Relaxed structures: GaAlS3

Films of GaAlS3 with (010) faces were cut to different thicknesses. Each has the bulk's composition, and bare surfaces. Indices refer to the conventional cell of the ordered crystal (Pnma). The in-plane lattice was held at the bulk's, and all atoms relaxed.

The (010) surface of GaAlS3 (Pnma), 3.6 Å film, relaxed in HSE06:
20
Lattice="11.8871 0 0 0 9.8938 0 0 0 14.7758" pbc="T T F"
S 1.427 2.106 5.8
S 4.517 7.052 5.8
S 5.137 0.98 6.294
S 0.807 5.927 6.294
S 8.983 1.197 6.38
S 8.847 6.144 6.38
Ga 3.307 2.135 6.931
Ga 2.637 7.082 6.931
Al 1.141 3.798 7.205
Al 4.802 8.745 7.205
Al 7.085 1.149 7.57
Al 10.746 6.096 7.57
Ga 9.25 2.811 7.845
Ga 8.58 7.758 7.845
S 3.04 3.75 8.396
S 2.904 8.697 8.396
S 11.08 3.967 8.481
S 6.75 8.914 8.481
S 7.37 2.841 8.976
S 10.46 7.788 8.976

The (010) surface of GaAlS3 (Pnma), 3.6 Å film, relaxed in PBEsol:
20
Lattice="11.8291 0 0 0 9.7823 0 0 0 14.7758" pbc="T T F"
S 1.358 1.987 5.849
S 4.557 6.878 5.849
S 5.11 0.957 6.253
S 0.805 5.849 6.253
S 8.959 1.167 6.412
S 8.784 6.058 6.412
Ga 3.259 2.051 6.945
Ga 2.655 6.943 6.945
Al 1.117 3.733 7.207
Al 4.798 8.625 7.207
Al 7.031 1.158 7.568
Al 10.712 6.049 7.568
Ga 9.174 2.84 7.831
Ga 8.57 7.731 7.831
S 3.045 3.724 8.364
S 2.87 8.615 8.364
S 11.024 3.934 8.523
S 6.719 8.825 8.523
S 7.272 2.905 8.927
S 10.471 7.796 8.927

The (010) surface of GaAlS3 (Pnma), 3.6 Å film, relaxed in r2SCAN:
20
Lattice="11.883 0 0 0 9.8432 0 0 0 14.7758" pbc="T T F"
S 1.404 2.053 5.828
S 4.537 6.975 5.828
S 5.126 0.974 6.289
S 0.815 5.896 6.289
S 8.986 1.186 6.382
S 8.839 6.107 6.382
Ga 3.291 2.107 6.944
Ga 2.651 7.028 6.944
Al 1.134 3.769 7.214
Al 4.807 8.691 7.214
Al 7.076 1.153 7.562
Al 10.749 6.074 7.562
Ga 9.232 2.815 7.832
Ga 8.592 7.736 7.832
S 3.044 3.736 8.394
S 2.897 8.658 8.394
S 11.068 3.947 8.487
S 6.757 8.869 8.487
S 7.346 2.868 8.947
S 10.479 7.79 8.947

The (010) surface of GaAlS3 (Pnma), 5.3 Å film, relaxed in HSE06:
30
Lattice="11.8871 0 0 0 9.8938 0 0 0 16.5516" pbc="T T F"
S 5.042 1.151 5.485
S 0.901 6.098 5.485
S 9.039 1.5 6.283
S 1.242 1.875 6.302
S 8.792 6.447 6.283
S 4.701 6.822 6.302
Ga 3.394 2.123 6.515
Ga 2.549 7.07 6.515
Al 6.882 1.312 6.756
Al 10.949 6.259 6.756
Ga 9.084 2.537 8.276
Al 1.12 2.939 8.276
S 6.721 2.998 8.276
S 3.398 3.629 8.276
S 11.044 4.291 8.276
Ga 8.746 7.484 8.276
Al 4.824 7.886 8.276
S 11.11 7.945 8.276
S 2.546 8.576 8.276
S 6.787 9.238 8.276
Al 6.882 1.312 9.795
Al 10.949 6.259 9.795
Ga 3.394 2.123 10.037
Ga 2.549 7.07 10.037
S 1.242 1.875 10.25
S 4.701 6.822 10.25
S 9.039 1.5 10.269
S 8.792 6.447 10.269
S 5.042 1.151 11.066
S 0.901 6.098 11.066

The (010) surface of GaAlS3 (Pnma), 5.3 Å film, relaxed in PBEsol:
30
Lattice="11.8291 0 0 0 9.7823 0 0 0 16.5516" pbc="T T F"
S 5.009 1.078 5.515
S 0.905 5.969 5.515
S 9.023 1.492 6.283
S 1.235 1.844 6.303
S 8.721 6.383 6.283
S 4.679 6.735 6.303
Ga 3.386 2.084 6.545
Ga 2.529 6.976 6.545
Al 6.863 1.31 6.764
Al 10.88 6.201 6.764
Ga 9.052 2.538 8.276
Al 1.123 2.924 8.276
S 6.685 3.012 8.276
S 3.414 3.622 8.276
S 10.965 4.242 8.276
Ga 8.691 7.429 8.276
Al 4.791 7.815 8.276
S 11.059 7.903 8.276
S 2.501 8.513 8.276
S 6.779 9.133 8.276
Al 6.863 1.31 9.787
Al 10.88 6.201 9.787
Ga 3.386 2.084 10.007
Ga 2.529 6.976 10.007
S 1.235 1.844 10.248
S 4.679 6.735 10.248
S 9.023 1.492 10.268
S 8.721 6.383 10.268
S 5.009 1.078 11.037
S 0.905 5.969 11.037

The (010) surface of GaAlS3 (Pnma), 5.3 Å film, relaxed in r2SCAN:
30
Lattice="11.883 0 0 0 9.8432 0 0 0 16.5516" pbc="T T F"
S 5.03 1.132 5.511
S 0.912 6.054 5.511
S 9.047 1.494 6.286
S 1.235 1.839 6.305
S 8.777 6.415 6.286
S 4.707 6.76 6.305
Ga 3.381 2.106 6.53
Ga 2.561 7.027 6.53
Al 6.887 1.322 6.758
Al 10.938 6.244 6.758
Ga 9.093 2.542 8.276
Al 1.106 2.915 8.276
S 6.728 3.015 8.276
S 3.383 3.627 8.276
S 11.03 4.268 8.276
Ga 8.732 7.463 8.276
Al 4.836 7.836 8.276
S 11.096 7.936 8.276
S 2.559 8.548 8.276
S 6.795 9.19 8.276
Al 6.887 1.322 9.793
Al 10.938 6.244 9.793
Ga 3.381 2.106 10.022
Ga 2.561 7.027 10.022
S 1.235 1.839 10.247
S 4.707 6.76 10.247
S 9.047 1.494 10.266
S 8.777 6.415 10.266
S 5.03 1.132 11.04
S 0.912 6.054 11.04

The (010) surface of GaAlS3 (Pnma), 7.1 Å film, relaxed in HSE06:
40
Lattice="11.8871 0 0 0 9.8938 0 0 0 18.3273" pbc="T T F"
S 5.048 0.984 5.641
S 0.896 5.931 5.641
S 8.992 1.246 6.173
S 8.839 6.193 6.173
S 1.272 1.617 6.266
S 4.672 6.564 6.266
Ga 3.396 1.938 6.663
Ga 2.548 6.885 6.663
Al 6.895 1.139 6.877
Al 10.936 6.086 6.877
Ga 9.19 2.574 7.931
Ga 8.64 7.521 7.931
Al 1.03 2.854 8.081
S 10.94 4.074 8.146
Al 4.914 7.801 8.081
S 6.89 9.021 8.146
S 6.908 3.076 8.187
S 10.923 8.023 8.187
S 3.26 3.551 8.291
S 2.683 8.498 8.291
S 9.204 1.396 10.036
S 8.627 6.343 10.036
S 0.964 1.871 10.14
S 4.979 6.818 10.14
S 4.997 0.873 10.182
Al 6.973 2.093 10.246
S 0.947 5.82 10.182
Al 10.858 7.04 10.246
Ga 3.247 2.373 10.396
Ga 2.697 7.32 10.396
Al 0.951 3.807 11.45
Al 4.992 8.754 11.45
Ga 9.339 3.009 11.665
Ga 8.491 7.956 11.665
S 7.216 3.33 12.062
S 10.615 8.276 12.062
S 3.048 3.701 12.154
S 2.895 8.648 12.154
S 10.991 3.963 12.686
S 6.839 8.91 12.686

The (010) surface of GaAlS3 (Pnma), 7.1 Å film, relaxed in PBEsol:
40
Lattice="11.8291 0 0 0 9.7823 0 0 0 18.3273" pbc="T T F"
S 4.977 0.852 5.728
S 0.937 5.743 5.728
S 8.951 1.237 6.168
S 8.792 6.128 6.168
S 1.235 1.618 6.288
S 4.679 6.509 6.288
Ga 3.36 1.889 6.727
Ga 2.555 6.78 6.727
Al 6.856 1.132 6.906
Al 10.888 6.023 6.906
Ga 9.133 2.547 7.943
Ga 8.61 7.438 7.943
Al 1.019 2.885 8.096
Al 4.896 7.777 8.096
S 6.858 3.072 8.199
S 10.846 4.065 8.246
S 10.886 7.963 8.199
S 6.897 8.957 8.246
S 3.268 3.554 8.305
S 2.647 8.445 8.305
S 9.182 1.337 10.022
S 8.561 6.228 10.022
S 4.932 0.826 10.081
S 0.943 1.819 10.128
S 0.983 5.717 10.081
S 4.971 6.711 10.128
Al 6.933 2.006 10.231
Al 10.81 6.897 10.231
Ga 3.219 2.344 10.385
Ga 2.696 7.235 10.385
Al 0.941 3.759 11.421
Al 4.973 8.65 11.421
Ga 9.274 3.002 11.6
Ga 8.469 7.893 11.6
S 7.15 3.273 12.039
S 10.594 8.164 12.039
S 3.037 3.654 12.159
S 2.878 8.545 12.159
S 10.892 4.04 12.599
S 6.852 8.931 12.599

The (010) surface of GaAlS3 (Pnma), 7.1 Å film, relaxed in r2SCAN:
40
Lattice="11.883 0 0 0 9.8432 0 0 0 18.3273" pbc="T T F"
S 5.033 0.974 5.651
S 0.909 5.896 5.651
S 8.988 1.243 6.17
S 8.837 6.165 6.17
S 1.265 1.581 6.269
S 4.676 6.502 6.269
Ga 3.383 1.919 6.676
Ga 2.559 6.84 6.676
Al 6.888 1.142 6.875
Al 10.937 6.064 6.875
Ga 9.179 2.565 7.931
Ga 8.646 7.486 7.931
Al 1.018 2.821 8.084
S 10.932 4.052 8.145
Al 4.924 7.742 8.084
S 6.892 8.974 8.145
S 6.899 3.087 8.183
S 10.926 8.008 8.183
S 3.249 3.541 8.294
S 2.693 8.462 8.294
S 9.19 1.381 10.033
S 8.634 6.303 10.033
S 0.957 1.835 10.144
S 4.984 6.757 10.144
S 4.991 0.869 10.182
Al 6.959 2.101 10.243
S 0.951 5.791 10.182
Al 10.865 7.022 10.243
Ga 3.237 2.357 10.396
Ga 2.704 7.279 10.396
Al 0.946 3.779 11.452
Al 4.995 8.701 11.452
Ga 9.324 3.003 11.652
Ga 8.5 7.924 11.652
S 7.207 3.341 12.058
S 10.618 8.263 12.058
S 3.046 3.678 12.157
S 2.895 8.6 12.157
S 10.974 3.947 12.676
S 6.85 8.869 12.676
